Relaxed structures: C2/m Ni3Sn4(100) on Fm-3m NiSi2(111)

4 cells of Ni3Sn4(100) on 7 of NiSi2(111), with [01-1] along [1-21]; the film is strained by +4.2% and −0.1% in the plane and −1.6% along its normal. The learned potential PET-MAD placed the film on the substrate, for up to three pairs of terminations. DFT then relaxed up to 6 Å on each side of the interface, with the rest of the substrate held and the rest of the film rigid, and the same atoms of each slab alone.

The interface (52 Ni, 56 Si and 32 Sn atoms), relaxed in r2SCAN+rVV10:
140
Lattice="0 6.5824 0 -13.3013 -3.2912 0 0 0 35.84" pbc="T T F"
Si -9.504 -1.093 6.617
Si -5.704 -1.093 6.617
Si -11.404 2.198 6.617
Si -7.604 2.198 6.617
Si -3.804 2.198 6.617
Si -0.003 2.198 6.617
Si -1.903 5.489 6.617
Ni -11.405 0.004 7.377
Ni -7.604 0.004 7.377
Ni -3.804 0.004 7.377
Ni -0.004 0.004 7.377
Ni -9.505 3.296 7.377
Ni -5.704 3.296 7.377
Ni -1.904 3.296 7.377
Si -11.404 -2.189 8.097
Si -9.504 1.102 8.097
Si -5.704 1.102 8.097
Si -1.903 1.102 8.097
Si -7.604 4.393 8.097
Si -3.804 4.393 8.097
Si -0.003 4.393 8.097
Si -11.404 0.001 9.665
Si -7.603 0.001 9.665
Si -3.803 0.001 9.665
Si -0.003 0.001 9.665
Si -9.504 3.292 9.665
Si -5.703 3.292 9.665
Si -1.903 3.292 9.665
Ni -11.404 -2.193 10.461
Ni -9.504 1.099 10.461
Ni -5.703 1.099 10.461
Ni -1.903 1.099 10.461
Ni -7.604 4.39 10.461
Ni -3.803 4.39 10.461
Ni -0.003 4.39 10.461
Si -9.503 -1.096 11.211
Si -5.703 -1.096 11.211
Si -11.403 2.196 11.211
Si -7.603 2.196 11.211
Si -3.802 2.196 11.211
Si -0.002 2.196 11.211
Si -1.902 5.487 11.211
Si -11.388 -2.186 12.778
Si -9.489 1.09 12.782
Si -5.707 1.091 12.771
Si -1.905 1.113 12.77
Si -7.602 4.377 12.79
Si -3.805 4.391 12.772
Si -0.005 4.39 12.768
Ni -13.288 -1.099 13.525
Ni -5.704 -1.106 13.521
Ni -11.405 2.194 13.488
Ni -3.821 2.199 13.531
Ni -1.907 5.508 13.509
Ni -9.491 -1.088 13.577
Ni -7.591 2.172 13.579
Si -1.904 3.306 14.249
Si -11.406 0 14.346
Si -3.806 0.013 14.343
Si -0.012 0.008 14.329
Si -9.501 3.287 14.314
Si -7.588 -0.012 14.422
Si -5.705 3.291 14.391
Si -5.694 -1.078 15.82
Si -11.435 2.184 15.763
Si -3.824 2.216 15.897
Si -0.01 2.193 15.9
Si -1.888 5.534 15.866
Si -9.475 -1.096 15.981
Si -7.581 2.177 15.97
Ni -1.899 3.301 16.431
Ni -9.534 3.281 16.542
Ni -11.406 0.012 16.615
Ni -3.796 0.04 16.608
Ni -0.021 0.006 16.596
Ni -5.708 3.318 16.695
Ni -7.582 -0.046 16.759
Si -11.445 -2.182 17.281
Si -9.503 1.137 17.429
Si -3.653 4.435 17.401
Si -5.625 1.148 17.527
Si -1.919 1.221 17.58
Si -0.139 4.3 17.571
Si -7.686 4.228 17.693
Ni -11.495 2.155 18.03
Ni -5.649 -1.122 18.105
Ni -2.054 3.46 18.797
Ni -9.24 2.9 18.996
Sn -7.823 0.674 19.558
Sn -4.592 3.137 19.563
Sn -1.358 5.86 19.597
Sn -11.129 -1.783 19.762
Sn -4.518 -0.349 20.494
Sn -11.08 1.485 20.529
Sn -0.98 2.228 20.643
Sn -7.701 3.923 20.66
Ni -9.357 -0.655 21.231
Ni -6.065 1.751 21.183
Ni -2.747 4.224 21.239
Ni -12.782 -3.127 21.283
Ni -11.964 -0.652 21.915
Ni -8.72 1.8 21.898
Ni -5.385 4.15 21.919
Ni -2.044 0.12 21.959
Sn -3.703 2.095 22.444
Sn -7.012 -0.299 22.482
Sn -10.399 3.785 22.529
Sn -0.384 4.609 22.467
Sn -10.151 0.264 23.604
Sn -6.842 2.706 23.606
Sn -3.519 5.168 23.56
Sn -0.193 1.074 23.652
Ni -12.676 0.117 24.431
Ni -2.7 0.94 24.431
Ni -9.351 2.585 24.431
Ni -6.025 5.054 24.431
Sn -8.529 -1.67 25.283
Sn -5.204 0.798 25.283
Sn -11.855 2.444 25.283
Sn -1.879 3.267 25.283
Sn -11.702 -1.031 26.465
Sn -1.726 -0.208 26.465
Sn -8.377 1.437 26.465
Sn -5.051 3.906 26.465
Ni -6.715 -0.657 26.864
Ni -3.39 1.811 26.864
Ni -10.041 3.457 26.864
Ni -0.065 4.28 26.864
Ni -9.347 -0.678 27.603
Ni -6.022 1.79 27.603
Ni -12.673 3.436 27.603
Ni -2.697 4.259 27.603
Sn -4.341 -0.293 28.358
Sn -10.992 1.352 28.358
Sn -1.016 2.175 28.358
Sn -7.667 3.821 28.358
Sn -10.724 -2.262 29.273
Sn -7.399 0.206 29.273
Sn -4.073 2.675 29.273
Sn -0.748 5.143 29.273

The strained slab of C2/m Ni3Sn4(100) alone (24 Ni and 32 Sn atoms), relaxed in r2SCAN+rVV10:
56
Lattice="0 6.5824 0 -13.3013 -3.2912 0 0 0 24" pbc="T T F"
Sn -10.866 -1.831 6.879
Ni -12.421 2.742 7.204
Sn -4.79 3.74 7.316
Sn -1.228 4.587 7.252
Sn -8.043 0.935 7.372
Ni -2.731 2.387 7.863
Ni -6.226 -0.744 8.012
Sn -3.901 0.13 8.043
Sn -0.481 1.452 8.015
Ni -9.867 2.782 8.002
Sn -11.288 0.783 8.208
Sn -7.611 3.759 8.443
Ni -9.312 -0.796 9.038
Ni -5.98 1.707 9.043
Ni -2.904 4.475 9.159
Ni -12.558 3.154 9.534
Ni -11.997 -0.913 9.922
Ni -1.955 0.137 9.873
Ni -8.603 1.634 9.934
Ni -5.387 4.109 9.926
Sn -3.626 2.192 10.291
Sn -10.24 3.737 10.326
Sn -0.516 4.381 10.272
Sn -6.978 -0.321 10.358
Sn -10.163 0.219 11.451
Sn -6.824 2.677 11.516
Sn -3.564 5.25 11.48
Sn -0.229 1.051 11.559
Ni -12.683 0.107 12.316
Ni -2.707 0.93 12.316
Ni -9.358 2.576 12.316
Ni -6.032 5.044 12.316
Sn -8.537 -1.68 13.168
Sn -5.211 0.789 13.168
Sn -11.862 2.434 13.168
Sn -1.886 3.257 13.168
Sn -11.709 -1.041 14.35
Sn -1.733 -0.218 14.35
Sn -8.384 1.428 14.35
Sn -5.059 3.896 14.35
Ni -6.722 -0.667 14.749
Ni -3.397 1.802 14.749
Ni -10.048 3.447 14.749
Ni -0.072 4.27 14.749
Ni -9.354 -0.688 15.488
Ni -6.029 1.781 15.488
Ni -12.68 3.426 15.488
Ni -2.704 4.249 15.488
Sn -4.348 -0.303 16.243
Sn -10.999 1.343 16.243
Sn -1.023 2.166 16.243
Sn -7.674 3.811 16.243
Sn -10.731 -2.272 17.158
Sn -7.406 0.197 17.158
Sn -4.08 2.665 17.158
Sn -0.755 5.134 17.158

The interface (52 Ni, 56 Si and 32 Sn atoms), relaxed in r2SCAN+rVV10:
140
Lattice="0 6.5824 0 -13.3013 -3.2912 0 0 0 35.84" pbc="T T F"
Si -9.504 -1.093 6.528
Si -5.704 -1.093 6.528
Si -11.404 2.198 6.528
Si -7.604 2.198 6.528
Si -3.804 2.198 6.528
Si -0.003 2.198 6.528
Si -1.903 5.489 6.528
Ni -11.405 0.004 7.288
Ni -7.604 0.004 7.288
Ni -3.804 0.004 7.288
Ni -0.004 0.004 7.288
Ni -9.505 3.296 7.288
Ni -5.704 3.296 7.288
Ni -1.904 3.296 7.288
Si -11.404 -2.189 8.009
Si -9.504 1.102 8.009
Si -5.704 1.102 8.009
Si -1.903 1.102 8.009
Si -7.604 4.393 8.009
Si -3.804 4.393 8.009
Si -0.003 4.393 8.009
Si -11.404 0.001 9.576
Si -7.603 0.001 9.576
Si -3.803 0.001 9.576
Si -0.003 0.001 9.576
Si -9.504 3.292 9.576
Si -5.703 3.292 9.576
Si -1.903 3.292 9.576
Ni -11.404 -2.193 10.373
Ni -9.504 1.099 10.373
Ni -5.703 1.099 10.373
Ni -1.903 1.099 10.373
Ni -7.604 4.39 10.373
Ni -3.803 4.39 10.373
Ni -0.003 4.39 10.373
Si -9.503 -1.096 11.122
Si -5.703 -1.096 11.122
Si -11.403 2.196 11.122
Si -7.603 2.196 11.122
Si -3.802 2.196 11.122
Si -0.002 2.196 11.122
Si -1.902 5.487 11.122
Si -11.396 -2.19 12.704
Si -9.517 1.085 12.686
Si -5.709 1.115 12.668
Si -1.879 1.12 12.692
Si -7.631 4.402 12.688
Si -3.809 4.407 12.685
Si -0.002 4.414 12.698
Ni -5.73 -1.06 13.409
Ni -7.626 2.194 13.412
Ni -3.787 2.197 13.421
Ni -9.515 -1.098 13.493
Ni -13.274 -1.049 13.469
Ni -11.393 2.184 13.473
Ni -1.928 5.516 13.458
Si -5.715 3.307 14.104
Si -13.29 -3.261 14.188
Si -1.905 3.31 14.225
Si -7.636 0.025 14.284
Si -3.845 0.021 14.261
Si -9.511 3.29 14.301
Si -11.372 0.021 14.372
Si -5.714 -1.038 15.742
Si -7.645 2.201 15.752
Si -3.797 2.192 15.778
Si -2.007 5.507 15.815
Si -9.519 -1.08 15.916
Si -13.246 -1.043 15.858
Si -11.374 2.191 15.873
Ni -5.685 3.317 16.277
Ni -0.009 0.048 16.4
Ni -1.903 3.318 16.487
Ni -3.908 0.012 16.578
Ni -7.612 0.052 16.576
Ni -9.508 3.275 16.599
Ni -11.358 0.024 16.74
Si -1.899 1.057 17.138
Si -7.451 4.408 17.174
Si -0.104 4.539 17.2
Si -5.784 1.318 17.379
Si -3.873 4.258 17.409
Si -11.467 -2.256 17.561
Si -9.377 1.029 17.757
Ni -5.991 3.36 18.705
Ni -13.146 3.242 18.874
Sn -5.254 -0.702 19.227
Ni -7.209 1.043 19.164
Sn -8.744 3.405 19.193
Sn -12.065 0.862 19.32
Ni -10.564 -1.192 19.453
Sn -2.101 1.805 19.526
Ni -3.708 3.933 19.698
Ni -9.655 1.259 20.217
Ni -13.084 -1.116 20.606
Ni -3.193 -0.221 20.731
Sn -8.121 -0.74 20.807
Sn -4.949 1.899 20.76
Sn -11.485 3.428 20.853
Sn -1.446 4.415 20.858
Sn -11.18 -0.126 22.114
Sn -7.985 2.347 22.068
Sn -1.311 0.776 22.227
Sn -4.673 4.815 22.164
Ni -10.476 2.244 22.843
Ni -3.889 0.689 22.936
Ni -0.468 3.15 22.901
Ni -7.165 4.706 22.859
Sn -9.639 -1.999 23.716
Sn -6.365 0.492 23.708
Sn -12.963 2.162 23.715
Sn -2.984 3.002 23.721
Sn -12.79 -1.375 24.88
Sn -2.814 -0.552 24.88
Sn -9.465 1.094 24.88
Sn -6.139 3.562 24.88
Ni -7.825 -0.959 25.377
Ni -4.5 1.509 25.377
Ni -11.151 3.155 25.377
Ni -1.175 3.978 25.377
Ni -10.418 -1.026 26.125
Ni -7.092 1.442 26.125
Ni -3.767 3.911 26.125
Ni -0.442 6.379 26.125
Sn -5.456 -0.596 26.652
Sn -12.107 1.049 26.652
Sn -2.131 1.872 26.652
Sn -8.781 3.518 26.652
Sn -11.837 -2.576 27.866
Sn -8.512 -0.107 27.866
Sn -5.186 2.361 27.866
Sn -1.861 4.83 27.866
Ni -11.061 -0.164 28.498
Ni -1.085 0.659 28.498
Ni -7.736 2.305 28.498
Ni -4.41 4.773 28.498
Sn -3.462 0.391 29.364
Sn -10.112 2.037 29.364
Sn -0.136 2.86 29.364
Sn -6.787 4.505 29.364

The strained slab of C2/m Ni3Sn4(100) alone (24 Ni and 32 Sn atoms), relaxed in r2SCAN+rVV10:
56
Lattice="0 6.5824 0 -13.3013 -3.2912 0 0 0 24" pbc="T T F"
Sn -5.479 -0.669 6.983
Sn -12.13 0.976 6.982
Sn -2.155 1.801 6.983
Sn -8.805 3.446 6.983
Ni -10.532 -0.973 7.668
Ni -7.207 1.496 7.668
Ni -3.88 3.963 7.668
Ni -0.557 6.434 7.668
Ni -13.158 -1.03 8.286
Ni -3.182 -0.207 8.286
Ni -9.832 1.438 8.286
Ni -6.507 3.907 8.286
Sn -8.18 -0.632 8.537
Sn -4.855 1.836 8.537
Sn -11.506 3.481 8.536
Sn -1.528 4.305 8.537
Sn -11.358 -0.001 9.918
Sn -1.382 0.822 9.918
Sn -8.033 2.468 9.918
Sn -4.707 4.936 9.918
Ni -7.226 -1.753 10.65
Ni -3.901 0.716 10.65
Ni -10.551 2.361 10.65
Ni -0.575 3.184 10.65
Sn -9.733 -1.871 11.466
Sn -6.408 0.597 11.466
Sn -13.059 2.243 11.466
Sn -3.083 3.066 11.466
Sn -12.853 -1.306 12.637
Sn -2.877 -0.484 12.637
Sn -9.527 1.162 12.637
Sn -6.202 3.63 12.637
Ni -7.888 -0.891 13.134
Ni -4.563 1.577 13.134
Ni -11.213 3.223 13.134
Ni -1.237 4.046 13.134
Ni -10.48 -0.958 13.881
Ni -7.155 1.51 13.881
Ni -3.829 3.979 13.881
Ni -0.504 6.447 13.881
Sn -5.519 -0.528 14.409
Sn -12.169 1.117 14.409
Sn -2.193 1.94 14.409
Sn -8.844 3.586 14.409
Sn -11.9 -2.507 15.622
Sn -8.574 -0.039 15.622
Sn -5.249 2.429 15.622
Sn -1.924 4.898 15.622
Ni -11.124 -0.096 16.255
Ni -1.148 0.727 16.255
Ni -7.798 2.373 16.255
Ni -4.473 4.841 16.255
Sn -3.524 0.459 17.121
Sn -10.175 2.105 17.121
Sn -0.199 2.928 17.121
Sn -6.85 4.573 17.121

The interface (52 Ni, 56 Si and 32 Sn atoms), relaxed in r2SCAN+rVV10:
140
Lattice="0 6.5824 0 -13.3013 -3.2912 0 0 0 35.84" pbc="T T F"
Si -9.504 -1.093 6.591
Si -5.704 -1.093 6.591
Si -11.404 2.198 6.591
Si -7.604 2.198 6.591
Si -3.804 2.198 6.591
Si -0.003 2.198 6.591
Si -1.903 5.489 6.591
Ni -11.405 0.004 7.351
Ni -7.604 0.004 7.351
Ni -3.804 0.004 7.351
Ni -0.004 0.004 7.351
Ni -9.505 3.296 7.351
Ni -5.704 3.296 7.351
Ni -1.904 3.296 7.351
Si -11.404 -2.189 8.072
Si -9.504 1.102 8.072
Si -5.704 1.102 8.072
Si -1.903 1.102 8.072
Si -7.604 4.393 8.072
Si -3.804 4.393 8.072
Si -0.003 4.393 8.072
Si -11.404 0.001 9.639
Si -7.603 0.001 9.639
Si -3.803 0.001 9.639
Si -0.003 0.001 9.639
Si -9.504 3.292 9.639
Si -5.703 3.292 9.639
Si -1.903 3.292 9.639
Ni -11.404 -2.193 10.436
Ni -9.504 1.099 10.436
Ni -5.703 1.099 10.436
Ni -1.903 1.099 10.436
Ni -7.604 4.39 10.436
Ni -3.803 4.39 10.436
Ni -0.003 4.39 10.436
Si -9.503 -1.096 11.185
Si -5.703 -1.096 11.185
Si -11.403 2.196 11.185
Si -7.603 2.196 11.185
Si -3.802 2.196 11.185
Si -0.002 2.196 11.185
Si -1.902 5.487 11.185
Si -11.411 -2.185 12.745
Si -1.909 1.111 12.742
Si -7.603 4.376 12.744
Si -0.011 4.414 12.75
Si -9.514 1.098 12.765
Si -5.699 1.103 12.758
Si -3.791 4.395 12.753
Ni -9.502 -1.12 13.516
Ni -5.697 -1.103 13.482
Ni -11.42 2.228 13.523
Ni -7.612 2.193 13.532
Ni -3.801 2.201 13.515
Ni -0.015 2.209 13.474
Ni -1.904 5.516 13.502
Si -11.413 0.013 14.255
Si -7.601 -0.012 14.272
Si -3.799 0.009 14.323
Si -0.036 0.033 14.329
Si -5.699 3.289 14.313
Si -1.903 3.334 14.302
Si -9.512 3.271 14.365
Si -13.284 -1.051 15.82
Si -5.716 -1.116 15.79
Si -9.486 -1.144 15.865
Si -11.449 2.217 15.889
Si -7.634 2.171 15.919
Si -3.76 2.281 15.899
Si -1.919 5.516 15.927
Ni -7.591 -0.055 16.534
Ni -11.386 0.02 16.482
Ni -1.788 3.32 16.529
Ni -3.86 0.003 16.578
Ni -0.049 0.084 16.597
Ni -5.714 3.296 16.595
Ni -9.523 3.236 16.692
Si -5.67 1.136 17.227
Si -11.389 -2.106 17.263
Si -9.483 0.836 17.48
Si -2.064 1.134 17.454
Si -7.558 4.315 17.468
Si -13.168 1.194 17.579
Si -4.457 4.772 17.903
Sn -2.327 3.703 18.938
Sn -13.221 -2.239 19.199
Sn -6.965 0.016 19.18
Sn -10.312 2.608 19.244
Ni -6.107 4.209 19.365
Ni -9.395 0.216 19.782
Ni -2.439 1.395 19.77
Ni -12.727 1.976 19.79
Sn -4.953 1.924 20.421
Sn -8.508 4.266 20.586
Sn -11.803 -0.157 20.666
Sn -1.819 5.742 20.784
Sn -5.021 5.265 21.584
Sn -8.27 1.184 21.829
Sn -1.656 2.654 21.872
Sn -11.666 3.429 21.904
Ni -6.591 3.219 22.041
Ni -3.399 0.658 22.196
Ni -9.934 -0.972 22.261
Ni -13.294 1.399 22.328
Ni -5.917 0.786 23.009
Ni -12.59 -1.006 23.069
Ni -9.205 3.259 23.114
Ni -2.636 4.809 23.082
Sn -7.531 -1.324 23.501
Sn -4.346 2.827 23.5
Sn -0.981 0.237 23.625
Sn -10.917 1.073 23.579
Sn -10.724 -1.904 24.732
Sn -4.074 -0.259 24.732
Sn -7.399 2.21 24.732
Sn -0.748 3.855 24.732
Ni -13.234 -1.782 25.52
Ni -6.584 -0.136 25.52
Ni -9.909 2.332 25.52
Ni -3.258 3.978 25.52
Sn -9.093 -0.005 26.305
Sn -2.442 1.64 26.305
Sn -12.418 2.463 26.305
Sn -5.768 4.109 26.305
Sn -12.296 -0.688 27.667
Sn -5.645 0.957 27.667
Sn -8.97 3.426 27.667
Sn -2.32 5.072 27.667
Ni -7.315 -1.062 27.904
Ni -0.665 0.584 27.904
Ni -10.641 1.407 27.904
Ni -3.99 3.052 27.904
Ni -9.935 -1.008 28.533
Ni -3.284 0.638 28.533
Ni -13.26 1.461 28.533
Ni -6.609 3.106 28.533
Sn -8.324 0.932 29.311
Sn -1.673 2.578 29.311
Sn -11.649 3.401 29.311
Sn -4.999 5.046 29.311

The strained slab of C2/m Ni3Sn4(100) alone (24 Ni and 32 Sn atoms), relaxed in r2SCAN+rVV10:
56
Lattice="0 6.5824 0 -13.3013 -3.2912 0 0 0 24" pbc="T T F"
Sn -6.952 -0.341 6.911
Sn -0.301 1.304 6.911
Sn -10.277 2.127 6.911
Sn -3.627 3.773 6.911
Ni -9.338 -0.071 7.757
Ni -2.687 1.575 7.757
Ni -12.663 2.398 7.757
Ni -6.013 4.043 7.757
Sn -11.916 -0.053 8.384
Sn -5.265 1.592 8.384
Sn -8.591 4.061 8.384
Sn -1.94 5.706 8.384
Sn -8.303 1.12 9.634
Sn -1.652 2.765 9.634
Sn -11.628 3.588 9.634
Sn -4.977 5.234 9.634
Ni -10.005 -0.964 10.061
Ni -3.355 0.681 10.061
Ni -6.68 3.15 10.061
Ni -0.029 4.796 10.061
Ni -12.586 -0.882 10.901
Ni -5.935 0.764 10.901
Ni -9.26 3.233 10.901
Ni -2.61 4.878 10.901
Sn -7.633 -1.323 11.35
Sn -0.982 0.322 11.35
Sn -10.958 1.145 11.35
Sn -4.308 2.791 11.35
Sn -10.75 -1.875 12.546
Sn -4.099 -0.229 12.546
Sn -7.425 2.239 12.546
Sn -0.774 3.885 12.546
Ni -13.26 -1.752 13.334
Ni -6.61 -0.107 13.334
Ni -9.935 2.362 13.334
Ni -3.284 4.007 13.334
Sn -9.119 0.024 14.119
Sn -2.468 1.67 14.119
Sn -12.444 2.493 14.119
Sn -5.793 4.139 14.119
Sn -12.322 -0.658 15.481
Sn -5.671 0.987 15.481
Sn -8.996 3.456 15.481
Sn -2.345 5.101 15.481
Ni -7.341 -1.032 15.718
Ni -0.691 0.614 15.718
Ni -10.666 1.436 15.718
Ni -4.016 3.082 15.718
Ni -9.961 -0.978 16.347
Ni -3.31 0.668 16.347
Ni -13.286 1.491 16.347
Ni -6.635 3.136 16.347
Sn -8.35 0.962 17.125
Sn -1.699 2.608 17.125
Sn -11.675 3.43 17.125
Sn -5.025 5.076 17.125
